Relaxed structures: amorphous Co63B22Mo15

A learned potential made each cell by melting and quenching, and DFT then relaxed it at 0 K.

A cell of the glass, with its volume free (B22Co62Mo15), relaxed in r2SCAN:
99
Lattice="10.0576 0 0 0 10.0576 0 0 0 10.0576" pbc="T T T"
Co 0.811 0.214 0.145
Co 0.076 2.448 0.396
Co 4.3 6.831 0.432
Co 3.781 9.255 0.427
B 0.079 8.144 0.587
B 6.55 3.89 0.99
Mo 8.954 4.632 1.026
Co 8.323 7.151 1.028
B 4.107 0.947 1.087
B 3.13 3.705 1.186
Mo 8.07 1.056 1.292
Co 4.853 4.815 1.328
Mo 2.344 6.034 1.541
Co 5.115 2.474 1.731
B 7.431 8.875 1.693
Co 2.28 1.855 1.778
Co 5.754 9.983 1.765
Co 1.76 8.811 1.884
B 0.34 1.125 2.002
Co 5.931 7.512 1.983
Co 1.03 4.087 2.134
B 3.751 8.037 2.155
Co 9.485 9.256 2.206
B 9.543 2.743 2.303
Co 7.173 5.523 2.381
Co 7.504 3.041 2.453
Co 0.161 6.653 2.463
Co 3.571 0.043 2.841
B 6.366 1.477 3.017
Co 3.385 3.74 3.121
Co 4.16 6.179 3.223
Co 8.13 7.502 3.438
Co 7.32 9.781 3.623
Co 1.317 0.281 3.742
Co 9.125 1.344 3.695
B 2.831 1.787 3.759
B 5.357 0.161 3.883
Mo 5.769 4.286 3.878
Mo 9.053 4.312 3.927
B 6.064 6.733 3.894
Co 1.055 2.691 3.962
Mo 2.28 7.782 3.989
Co 4.741 8.345 4.019
Co 1.809 5.23 4.107
Co 4.779 2.026 4.21
Co 9.517 9.037 4.57
Co 7.194 2.364 4.788
B 3.753 4.897 4.84
Co 7.533 5.945 5.011
Co 0.106 6.537 4.955
B 9.267 2.435 5.45
Co 2.989 3.095 5.442
Mo 3.311 0.289 5.498
Co 5.062 6.257 5.615
Mo 6.583 8.355 5.649
Co 5.936 0.652 5.779
Co 8.32 0.559 5.859
Co 0.726 1.189 6.016
Co 1.2 8.56 6.087
Mo 0.666 3.995 6.165
Co 3.662 8.06 6.22
Mo 5.368 3.884 6.414
Co 8.043 3.856 6.368
B 9.002 5.601 6.402
Co 2.658 5.824 6.354
Co 8.811 7.797 6.472
B 9.784 9.683 6.844
B 2.367 2.01 7.004
Co 4.377 1.805 7.295
Co 7.015 6.047 7.282
B 5.484 7.464 7.34
Co 0.518 6.402 7.406
Co 6.859 2.023 7.464
Co 5.105 9.604 7.616
B 2.096 7.684 7.658
Co 3.074 3.876 7.787
Co 7.523 9.404 7.775
Mo 2.306 10.014 7.971
B 6.93 4.135 8.115
Co 0.944 2.548 8.248
B 1.129 4.701 8.221
Co 4.872 5.669 8.253
Mo 9.105 1.178 8.392
Co 0.155 8.587 8.436
Co 9.116 4.524 8.454
Co 3.923 7.91 8.514
Co 8.472 7.015 8.735
Co 2.552 6.009 8.806
Co 5.307 3.392 9.187
Mo 5.916 0.884 9.525
Mo 3.14 1.961 9.482
Co 7.701 2.952 9.628
Mo 6.282 8.15 9.583
B 3.662 4.564 9.746
Co 6.804 5.475 9.783
Co 1.968 8.023 9.782
Co 1.647 4.05 9.948
Co 0.352 6.242 9.874
Co 8.487 9.254 9.932

A cell of the glass, with its volume free (B22Co64Mo15), relaxed in r2SCAN:
101
Lattice="10.1604 0 0 0 10.1604 0 0 0 10.1604" pbc="T T T"
Co 6.939 2.047 0.028
B 5.141 5.266 0.315
Co 0.569 1.623 0.711
Co 5.505 7.223 0.726
Co 8.875 7.993 0.676
Co 5.165 0.676 0.825
Co 0.972 7.031 0.82
Co 3.103 8.619 0.806
Co 8.92 3.135 0.894
Co 8.269 0.433 1.049
Co 6.837 4.337 1.143
Co 1.155 4.391 1.076
Co 9.191 5.692 1.066
Mo 2.903 2.22 1.336
B 5.522 2.608 1.316
Mo 3.144 6.194 1.382
B 5.07 9.012 1.409
B 1.907 0.119 1.517
Co 4.372 4.089 1.722
Co 6.961 8.789 2.055
Co 10.136 9.765 2.127
B 5.369 5.815 2.152
Co 7.245 6.483 2.467
Co 7.059 1.98 2.557
B 0.76 3.193 2.63
Co 1.83 8.304 2.725
Co 3.583 10.049 2.69
Co 9.379 1.812 2.864
Co 9.596 7.421 2.904
Co 4.671 7.797 2.932
Co 4.635 2.108 3.068
Mo 8.797 4.523 3.119
Mo 1.236 5.617 3.208
Mo 1.479 1.183 3.533
Co 5.811 0.045 3.561
Co 2.635 3.481 3.578
Mo 6.259 4.325 3.7
Co 4.021 5.432 3.697
Co 8.339 9.836 3.676
B 7.853 7.773 3.796
B 0.27 9.278 4.04
B 0.922 7.568 4.467
B 4.073 9.166 4.532
Co 2.994 7.226 4.574
Co 0.336 3.436 4.709
Co 8.197 2.544 4.778
Co 3.661 1.066 4.899
Co 5.963 2.069 4.959
Mo 5.972 7.927 5.018
Co 2.023 9.343 5.04
Co 7.5 6.029 5.106
B 7.401 0.604 5.188
Co 9.901 5.84 5.208
Co 9.218 8.172 5.215
Co 4.243 3.579 5.304
Co 2.369 5.068 5.463
Mo 9.84 0.806 5.607
B 8.616 4.317 5.555
Co 5.577 0.007 6.023
Co 2.071 2.662 6.045
Co 4.762 5.754 6.115
Co 6.634 4.005 6.4
Co 1.259 7.202 6.434
Mo 3.74 8.221 6.722
Co 2.591 0.485 6.888
Co 7.391 1.72 6.936
B 9.283 7.206 6.885
Co 9.489 3.008 7.014
Mo 7.859 9.284 6.97
Co 4.614 2.066 7.068
Co 0.863 4.81 7.183
B 2.734 6.167 7.265
Co 8.52 5.407 7.37
Co 6.461 6.905 7.364
Mo 0.486 9.262 7.367
B 5.754 8.851 7.583
Co 3.432 4.235 7.674
B 4.353 10.156 7.657
B 2.775 2.282 7.908
Co 0.82 1.462 8.09
B 6.147 2.641 8.268
B 8.166 7.385 8.311
Co 5.829 4.589 8.537
Co 5.998 0.657 8.553
Co 2.253 7.893 8.748
Co 8.752 0.874 8.837
Co 7.935 3.496 8.756
Mo 4.386 6.526 8.801
Co 10.085 6.969 8.784
B 8.983 8.901 8.879
Co 1.935 5.613 9.195
Co 4.56 8.947 9.249
B 9.898 2.64 9.264
Co 9.891 4.634 9.273
Mo 2.876 0.598 9.439
Co 1.9 3.211 9.358
Co 4.494 2.723 9.55
Co 7.408 6.071 9.67
Mo 6.912 8.833 9.668
B 3.53 4.503 9.949
Mo 0.658 9.39 9.958

A cell of the glass, with its volume free (B22Co62Mo15), relaxed in r2SCAN:
99
Lattice="10.0879 0 0 0 10.0879 0 0 0 10.0879" pbc="T T T"
Co 2.21 4.061 0.081
Co 6.216 8.918 0.237
Mo 0.548 0.179 0.838
Co 4.379 0.144 1.049
Co 4.25 5.363 0.971
Mo 3.936 7.836 0.975
Co 8.233 7.896 1.097
B 1.48 2.268 1.292
Co 10.002 6.283 1.257
Co 6.319 6.443 1.305
Co 1.433 7.955 1.366
Mo 8.22 2.18 1.454
Co 0.181 3.811 1.561
Co 7.941 4.695 1.6
Co 3.559 3.177 1.735
Co 5.847 3.618 1.681
Co 2.195 5.623 1.923
Co 7.93 9.982 2.302
Co 2.857 1.122 2.42
Co 5.835 1.201 2.601
Co 6.22 8.458 2.625
Co 9.678 8.589 2.903
B 4.642 4.601 3.031
B 2.872 7.479 2.974
Mo 0.156 1.138 3.132
B 6.399 5.257 3.102
B 0.662 5.092 3.177
Co 4.686 6.65 3.218
Co 1.953 9.301 3.181
Mo 8.673 6.05 3.334
Co 4.297 9.417 3.432
Mo 1.749 3.194 3.493
B 7.912 1.511 3.644
Co 6.889 3.268 3.725
Co 9.26 3.512 3.735
Co 1.047 7.014 3.667
B 7.933 8.324 3.8
Co 4.454 2.749 3.908
Mo 2.932 5.372 4.433
Co 6.752 6.768 4.539
B 5.222 8.086 4.584
Co 8.609 10.03 4.793
Mo 3.038 0.954 5.013
Co 5.468 4.773 4.982
Co 2.984 7.907 5.083
Co 6.091 1.02 5.169
Co 0.45 5.122 5.216
Co 9.166 7.511 5.34
Mo 0.818 9.452 5.326
Co 0.601 1.877 5.465
Co 7.919 4.831 5.492
Co 8.149 2.202 5.567
B 1.177 6.998 5.622
Co 6.962 8.73 5.7
Co 2.511 3.314 5.779
B 9.581 3.509 5.811
B 6.596 3.325 5.984
Co 4.713 9.319 6.045
Co 4.735 2.742 6.343
Mo 4.955 6.753 6.382
B 4.025 4.684 6.473
B 7.755 0.429 6.647
B 2.889 9.449 6.61
Co 2.393 5.903 6.83
B 4.964 0.894 7.014
Co 7.432 6.755 7.081
Co 8.88 8.928 7.343
Co 0.774 3.558 7.369
Mo 9.882 6.19 7.448
Co 9.365 1.404 7.531
Mo 1.35 8.226 7.529
Mo 1.925 1.13 7.598
Co 5.938 4.575 7.59
Co 6.731 1.917 7.678
Mo 8.456 3.969 7.731
Co 6.435 9.249 7.9
Co 3.107 3.518 7.98
Co 3.755 7.986 8.123
B 4.407 1.951 8.264
B 1.749 5.003 8.417
B 0.255 9.968 8.561
Co 3.946 5.608 8.698
Co 4.368 0.004 8.759
Co 5.865 7.029 8.931
B 7.83 7.93 8.907
B 8.28 2.213 9.183
Co 0.295 2.391 9.545
Co 0.125 4.971 9.493
Co 7.931 5.9 9.481
Co 9.895 7.925 9.525
Mo 8.343 0.075 9.58
Co 6.911 3.589 9.649
Co 2.032 6.662 9.572
Co 2.284 9.246 9.623
Co 4.638 3.388 9.687
B 5.812 5.2 9.722
Co 2.891 1.675 9.928
Co 6.065 1.389 10.066
B 8.845 3.751 10.069

A cell of the glass, with its volume free (B22Co64Mo15), relaxed in r2SCAN:
101
Lattice="10.1618 0 0 0 10.1618 0 0 0 10.1618" pbc="T T T"
Co 2.212 9.873 0.038
Co 1.009 1.614 0.243
Mo 0.16 8.632 0.232
Mo 1.44 4.34 0.34
Co 8.216 7.081 0.537
Co 4.176 5.807 0.682
Co 5.436 7.904 0.849
Co 7.32 3.082 0.853
B 3.572 3.884 0.92
Co 8.966 4.918 0.901
Co 7.635 9.408 0.87
Mo 5.838 1.057 0.974
B 3.462 1.086 1.148
Co 6.54 5.568 1.3
B 4.049 9.63 1.49
Co 0.556 6.524 1.571
B 8.057 1.224 1.711
Co 9.698 2.768 1.718
Mo 2.931 7.727 1.681
Co 9.906 0.231 1.94
Co 2.384 2.611 2.007
B 7.055 7.786 2.127
B 0.414 4.6 2.313
Co 2.113 0.184 2.448
Co 5.078 3.848 2.416
B 7.481 4.264 2.469
Co 2.769 4.967 2.633
Co 9.102 8.186 2.601
Co 8.472 6.051 2.899
Co 4.934 6.368 2.901
Co 5.246 8.741 2.999
Mo 4.502 1.031 3.243
B 9.019 1.548 3.216
Co 7.081 2.405 3.161
Co 1.148 8.338 3.21
Mo 7.557 9.938 3.426
B 1.305 3.837 3.684
Co 0.753 1.916 3.783
Mo 9.139 3.88 4.058
Mo 0.668 5.978 4.109
Co 2.982 6.869 4.135
Co 6.966 7.455 4.062
Co 2.909 2.832 4.363
Co 3.351 9.17 4.354
Co 10.122 9.975 4.391
B 2.346 0.81 4.456
Mo 6.729 4.991 4.46
B 6.487 1.244 4.696
Co 5.18 2.831 4.795
Co 4.287 4.959 4.838
B 2.324 4.741 4.886
Co 8.628 1.617 5.149
B 7.127 2.912 5.173
Mo 9.185 7.828 5.189
Co 5.012 7.282 5.28
Co 5.735 9.662 5.305
Co 1.535 8.049 5.621
B 7.08 8.291 5.806
Co 3.884 1.074 5.918
Co 0.785 3.704 5.865
B 2.213 9.867 6.011
Co 1.046 1.298 6.159
Co 9.634 5.66 6.281
B 0.408 9.37 6.478
Co 6.624 1.531 6.646
Co 8.025 3.964 6.581
Mo 2.458 6.125 6.669
Co 7.352 6.476 6.678
Co 3.827 8.778 6.722
Mo 8.39 9.841 6.733
Mo 3.159 3.446 6.781
Co 5.632 3.749 6.891
B 5.219 0.12 7.249
Co 4.964 5.945 7.151
Co 9.167 2.012 7.43
B 9.766 3.918 7.546
Co 6.027 8.365 7.515
Co 0.084 7.504 7.761
Co 2.688 0.785 7.919
B 6.786 4.869 8.031
Co 2.096 8.579 8.121
Co 1.226 2.648 8.243
Co 0.924 5.132 8.212
Co 0.373 0.101 8.319
Co 4.908 1.947 8.277
Co 8.667 5.618 8.544
Co 7.145 2.834 8.637
Co 6.731 0.271 8.744
Co 8.302 8.377 8.732
Co 3.384 4.78 8.86
Co 4.098 7.265 8.863
Co 6.336 6.466 9.167
Mo 4.424 9.721 9.36
Co 9.438 3.386 9.454
B 6.469 8.559 9.502
Co 1.971 6.802 9.624
Mo 8.793 1.037 9.743
B 7.337 4.657 9.74
B 10.126 6.342 9.745
Co 3.228 2.331 9.767
Co 5.315 3.858 9.863
